Relaxed surfaces of Sc2IrGa8 (P4/mmm)

Miller indices refer to the conventional cell with roughly a = 4.2 Å, c = 10.7 Å. A slab's termination, or an adsorbate's site, needn't be the most stable one. Unless it was free, the lattice is the bulk crystal's, which may come from another functional.

A (113) slab (40 Ga, 5 Ir and 10 Sc atoms), relaxed in r2SCAN:
55
Lattice="5.8902 0 0 2.9451 13.927 0 0 0 24.5101" pbc="T T F"
Ga 1.4 0.185 7.233
Ga 4.49 0.185 7.233
Ga 2.945 2.609 7.416
Ga 1.559 5.11 7.618
Ga 4.331 5.11 7.618
Ga 4.428 10.183 7.649
Ga 7.352 10.183 7.649
Sc 5.89 2.633 7.703
Ga 5.89 7.66 7.669
Ir 5.89 12.235 7.754
Sc 2.945 7.692 7.954
Ga 4.376 12.194 9.65
Ga 7.404 12.194 9.65
Ga 5.89 0.716 9.812
Sc 2.945 0.724 9.869
Ir 2.945 10.149 9.913
Ga 1.546 3.25 9.975
Ga 4.344 3.25 9.975
Ga 2.945 5.757 10.131
Sc 5.89 5.69 10.237
Ga 4.503 8.202 10.152
Ga 7.278 8.202 10.152
Ga 4.39 10.309 11.947
Ga 7.39 10.309 11.947
Ga 5.89 12.767 12.047
Sc 2.945 12.779 12.066
Ga 1.473 1.358 12.255
Ga 4.418 1.358 12.255
Ir 5.89 8.322 12.255
Sc 2.945 3.865 12.444
Ga 5.89 3.877 12.463
Ga 1.5 6.335 12.564
Ga 4.39 6.335 12.564
Sc 5.89 10.954 14.273
Ga 4.503 8.442 14.359
Ga 7.278 8.442 14.359
Ga 2.945 10.887 14.379
Ga 4.344 13.393 14.535
Ga 7.436 13.393 14.535
Sc 5.89 1.993 14.641
Ir 2.945 6.495 14.597
Ga 2.945 2.001 14.699
Ga 1.514 4.45 14.86
Ga 4.376 4.45 14.86
Sc 2.945 8.952 16.556
Sc 2.945 0.084 16.807
Ir 5.89 4.409 16.756
Ga 5.89 8.983 16.841
Ga 1.462 6.461 16.861
Ga 4.428 6.461 16.861
Ga 4.331 11.534 16.892
Ga 7.45 11.534 16.892
Ga 5.89 0.108 17.094
Ga 1.545 2.532 17.277
Ga 4.345 2.532 17.277

A (101) slab (48 Ga, 6 Ir and 12 Sc atoms), relaxed in r2SCAN:
66
Lattice="8.3299 0 0 0 11.5432 0 0 0 26.5532" pbc="T T F"
Ga 2.082 4.904 7.745
Ga 4.174 0.585 7.919
Ga 8.321 0.585 7.919
Sc 0.122 6.921 8.343
Sc 4.043 6.921 8.343
Ga 6.247 8.789 8.535
Ga 2.082 8.897 8.519
Ga 2.082 2.307 8.559
Ga 6.247 2.289 8.704
Ga 4.249 4.12 9.186
Ga 8.246 4.12 9.186
Ir 4.183 10.007 9.268
Ir 8.312 10.007 9.268
Ga 2.082 11.349 9.776
Ga 6.247 11.343 9.809
Ga 6.247 6.124 9.992
Ga 2.082 6.208 10.225
Sc 4.179 1.608 10.741
Sc 8.316 1.608 10.741
Ga 4.176 8.008 10.82
Ga 8.319 8.008 10.82
Ga 2.082 3.584 11.104
Ga 6.247 3.524 11.34
Ga 0.009 10.53 11.725
Ga 4.156 10.53 11.725
Sc 4.188 5.421 12.113
Sc 8.307 5.421 12.113
Ga 2.082 0.803 12.494
Ga 6.247 0.832 12.54
Ga 6.247 7.247 12.722
Ga 2.082 7.232 12.803
Ga 0 2.766 13.277
Ga 4.165 2.766 13.277
Ir 0 8.538 13.277
Ir 4.165 8.538 13.277
Ga 2.082 9.829 13.831
Ga 6.247 9.843 13.751
Ga 2.082 4.7 14.013
Ga 6.247 4.729 14.06
Sc 0.023 0.111 14.441
Sc 4.142 0.111 14.441
Ga 4.174 6.545 14.828
Ga 8.321 6.545 14.828
Ga 2.082 2.008 15.213
Ga 6.247 1.948 15.449
Ga 0.011 9.067 15.734
Ga 4.154 9.067 15.734
Sc 0.014 3.924 15.812
Sc 4.151 3.924 15.812
Ga 6.247 10.868 16.328
Ga 2.082 10.952 16.561
Ga 2.082 5.732 16.744
Ga 6.247 5.726 16.777
Ir 0.018 7.068 17.285
Ir 4.147 7.068 17.285
Ga 0.084 1.412 17.367
Ga 4.081 1.412 17.367
Ga 2.082 3.244 17.849
Ga 6.247 3.225 17.994
Ga 6.247 8.178 18.034
Ga 2.082 8.286 18.018
Sc 4.287 10.154 18.21
Sc 8.208 10.154 18.21
Ga 0.009 4.947 18.635
Ga 4.156 4.947 18.635
Ga 6.247 0.628 18.808

A (100) slab (24 Ga, 3 Ir and 6 Sc atoms), relaxed in r2SCAN with the first 11 atoms held:
33
Lattice="4.165 0 0 0 10.7656 0 0 0 25.3124" pbc="T T F"
Ga 0 1.397 11.615
Ga 2.082 3.322 11.615
Ga 0 5.383 11.615
Ga 2.082 7.444 11.615
Ga 0 9.368 11.615
Ir 0 0 13.697
Ga 2.082 1.397 13.697
Sc 0 3.363 13.697
Ga 2.082 5.383 13.697
Sc 0 7.403 13.697
Ga 2.082 9.368 13.697
Ga 0 1.384 7.262
Ga 0 9.381 7.262
Ga 2.082 3.356 7.447
Ga 2.082 7.41 7.447
Ga 0 5.383 7.466
Ga 2.082 1.391 9.435
Ga 2.082 9.374 9.435
Ir 0 0 9.501
Ga 2.082 5.383 9.524
Sc 0 3.327 9.623
Sc 0 7.439 9.623
Ga 0 1.355 15.818
Ga 2.082 3.33 15.801
Ga 0 5.383 15.768
Ga 2.082 7.435 15.801
Ga 0 9.41 15.818
Ga 2.082 5.383 17.737
Sc 0 3.313 17.757
Sc 0 7.453 17.757
Ir 0 0 17.868
Ga 2.082 1.365 18.198
Ga 2.082 9.4 18.198

A (102) slab (32 Ga, 4 Ir and 8 Sc atoms), relaxed in r2SCAN with the first 17 atoms held:
44
Lattice="4.165 0 0 0 13.612 0 0 0 27.6951" pbc="T T F"
Ir 0 5.966 11.599
Ga 2.082 12.772 11.599
Ga 2.082 9.867 11.985
Ga 0 3.586 12.391
Ga 2.082 7.071 12.454
Sc 0 0.757 12.835
Ga 0 11.497 13.246
Sc 0 8.626 13.657
Ga 2.082 2.312 14.038
Ga 0 5.796 14.101
Ga 2.082 13.128 14.507
Ir 0 3.417 14.893
Ga 2.082 10.223 14.893
Ga 2.082 7.318 15.279
Ga 0 1.038 15.685
Ga 2.082 4.522 15.748
Sc 0 11.82 16.129
Ga 0 10.964 7.366
Ga 2.082 7.53 7.593
Ga 2.082 4.593 8.157
Ir 0 8.614 8.329
Ga 2.082 12.452 8.447
Ga 2.082 1.588 8.53
Ga 0 6.103 8.883
Ga 2.082 9.812 9.121
Ga 0 0.303 9.615
Sc 0 3.292 9.649
Sc 0 11.189 10.478
Ga 2.082 4.847 10.805
Ga 0 8.319 10.758
Ga 2.082 2.037 11.244
Ga 0 8.975 16.507
Sc 0 6.093 16.855
Ga 0 3.211 17.347
Ga 2.082 13.368 17.423
Ga 2.082 10.653 17.882
Ir 0 0.878 18.263
Ga 2.082 7.634 18.374
Ga 2.082 4.84 18.593
Sc 0 9.323 19.246
Ga 0 12.158 19.185
Ga 2.082 1.765 19.344
Ga 0 6.452 19.826
Sc 0 3.531 19.975

A (113) slab with N added as an adsorbate (32 Ga, 4 Ir, 1 N and 8 Sc atoms), relaxed in RPBE with the first 22 atoms held:
45
Lattice="6.0332 0 0 3.0166 14.1978 0 0 0 22.4008" pbc="T T F"
Ga 1.439 0.164 5.937
Ga 4.593 0.165 5.937
Ga 3.018 2.642 6.105
Sc 6.034 2.666 6.445
Ga 1.593 5.191 6.406
Ga 4.438 5.19 6.41
Ga 4.545 10.379 6.378
Ga 7.52 10.378 6.381
Ga 6.033 7.748 6.506
Ir 6.034 12.461 6.499
Sc 3.016 7.877 6.836
Ga 4.469 12.358 8.418
Ga 7.6 12.359 8.417
Sc 3.018 0.665 8.639
Ga 6.034 0.72 8.584
Ir 3.016 10.237 8.676
Ga 1.588 3.269 8.756
Ga 4.446 3.268 8.757
Ga 3.016 5.826 8.991
Sc 6.032 5.726 9.106
Ga 4.624 8.296 9.095
Ga 7.442 8.296 9.094
Ga 4.422 10.482 10.805
Ga 7.625 10.502 10.781
Sc 3.025 13.043 10.795
Ga 6.036 12.971 10.906
Ga 1.562 1.316 11.138
Ga 4.475 1.295 11.128
Ga 6.023 3.786 11.193
Ir 6.036 8.552 11.233
Sc 3.012 3.895 11.328
Ga 1.442 6.418 11.483
Ga 4.547 6.458 11.476
Sc 6.046 10.939 13.051
Ir 2.987 6.427 13.435
Ga 3.033 11.081 13.397
Ga 4.541 8.43 13.541
Ga 7.601 8.527 13.474
Ga 4.616 13.575 13.487
Ga 7.483 13.578 13.507
Ga 3.071 1.821 13.554
Sc 6.065 2.021 13.575
Ga 4.357 4.479 14.053
Ga 1.326 5.013 14.437
N 6.012 3.741 14.662

A (113) slab with N added as an adsorbate (32 Ga, 4 Ir, 1 N and 8 Sc atoms), relaxed in RPBE with the first 22 atoms held:
45
Lattice="6.0332 0 0 3.0166 14.1978 0 0 0 22.4008" pbc="T T F"
Ga 1.439 0.164 5.937
Ga 4.593 0.165 5.937
Ga 3.018 2.642 6.105
Sc 6.034 2.666 6.445
Ga 1.593 5.191 6.406
Ga 4.438 5.19 6.41
Ga 4.545 10.379 6.378
Ga 7.52 10.378 6.381
Ga 6.033 7.748 6.506
Ir 6.034 12.461 6.499
Sc 3.016 7.877 6.836
Ga 4.469 12.358 8.418
Ga 7.6 12.359 8.417
Sc 3.018 0.665 8.639
Ga 6.034 0.72 8.584
Ir 3.016 10.237 8.676
Ga 1.588 3.269 8.756
Ga 4.446 3.268 8.757
Ga 3.016 5.826 8.991
Sc 6.032 5.726 9.106
Ga 4.624 8.296 9.095
Ga 7.442 8.296 9.094
Ga 4.414 10.45 10.834
Ga 7.612 10.488 10.785
Sc 2.965 13.01 10.803
Ga 1.421 1.274 10.922
Ga 6 12.976 10.907
Ga 4.423 1.299 11.189
Ir 6.052 8.516 11.205
Ga 5.811 3.864 11.269
Ga 4.514 6.458 11.422
Sc 2.777 3.793 11.592
Ga 1.461 6.43 11.552
Sc 6.071 11.03 13.067
Sc 6.384 2.032 13.406
Ir 3.122 6.554 13.425
Ga 7.674 8.634 13.396
Ga 3.077 11.09 13.391
Ga 4.581 8.594 13.546
Ga 4.54 13.533 13.494
Ga 7.491 13.649 13.472
N 2.089 3.034 13.562
Ga 3.725 2.162 14.07
Ga 4.863 4.85 14.059
Ga 1.494 4.862 14.208

A (113) slab with N added as an adsorbate (32 Ga, 4 Ir, 1 N and 8 Sc atoms), relaxed in RPBE with the first 22 atoms held:
45
Lattice="6.0332 0 0 3.0166 14.1978 0 0 0 22.4008" pbc="T T F"
Ga 1.439 0.164 5.937
Ga 4.593 0.165 5.937
Ga 3.018 2.642 6.105
Sc 6.034 2.666 6.445
Ga 1.593 5.191 6.406
Ga 4.438 5.19 6.41
Ga 4.545 10.379 6.378
Ga 7.52 10.378 6.381
Ga 6.033 7.748 6.506
Ir 6.034 12.461 6.499
Sc 3.016 7.877 6.836
Ga 4.469 12.358 8.418
Ga 7.6 12.359 8.417
Sc 3.018 0.665 8.639
Ga 6.034 0.72 8.584
Ir 3.016 10.237 8.676
Ga 1.588 3.269 8.756
Ga 4.446 3.268 8.757
Ga 3.016 5.826 8.991
Sc 6.032 5.726 9.106
Ga 4.624 8.296 9.095
Ga 7.442 8.296 9.094
Sc 3.02 13.098 10.746
Ga 4.429 10.476 10.798
Ga 7.638 10.478 10.799
Ga 6.032 12.967 10.879
Ga 1.604 1.305 11.133
Ga 4.442 1.308 11.124
Ga 6.037 3.824 11.323
Sc 3.018 3.875 11.254
Ir 6.034 8.517 11.287
Ga 1.479 6.368 11.433
Ga 4.555 6.368 11.431
Sc 6.035 10.933 13.059
Ga 3.018 11.303 13.339
Ir 3.017 6.037 13.407
Ga 4.639 13.584 13.418
Ga 7.435 13.582 13.426
Sc 6.036 1.823 13.45
N 6.034 8.955 13.678
Ga 3.022 1.801 13.808
Ga 4.477 7.904 13.816
Ga 7.568 7.876 13.838
Ga 1.454 4.186 14.031
Ga 4.592 4.196 14.029

A (113) slab (32 Ga, 4 Ir and 8 Sc atoms), relaxed in RPBE with the first 22 atoms held:
44
Lattice="6.0332 0 0 3.0166 14.1978 0 0 0 22.4008" pbc="T T F"
Ga 1.439 0.164 5.937
Ga 4.593 0.165 5.937
Ga 3.018 2.642 6.105
Sc 6.034 2.666 6.445
Ga 1.593 5.191 6.406
Ga 4.438 5.19 6.41
Ga 4.545 10.379 6.378
Ga 7.52 10.378 6.381
Ga 6.033 7.748 6.506
Ir 6.034 12.461 6.499
Sc 3.016 7.877 6.836
Ga 4.469 12.358 8.418
Ga 7.6 12.359 8.417
Sc 3.018 0.665 8.639
Ga 6.034 0.72 8.584
Ir 3.016 10.237 8.676
Ga 1.588 3.269 8.756
Ga 4.446 3.268 8.757
Ga 3.016 5.826 8.991
Sc 6.032 5.726 9.106
Ga 4.624 8.296 9.095
Ga 7.442 8.296 9.094
Ga 4.427 10.484 10.806
Ga 7.635 10.487 10.802
Sc 3.019 13.059 10.804
Ga 6.032 12.963 10.92
Ga 1.597 1.313 11.146
Ga 4.448 1.313 11.14
Ir 6.033 8.547 11.225
Sc 3.016 3.91 11.258
Ga 6.037 3.854 11.312
Ga 1.451 6.426 11.488
Ga 4.583 6.423 11.485
Sc 6.033 10.909 13.072
Ir 3.018 6.323 13.403
Ga 3.014 11.053 13.403
Sc 6.038 1.912 13.461
Ga 4.502 8.408 13.517
Ga 7.567 8.413 13.52
Ga 4.612 13.592 13.496
Ga 7.464 13.59 13.504
Ga 3.019 1.925 13.802
Ga 1.446 4.412 13.957
Ga 4.591 4.411 13.96
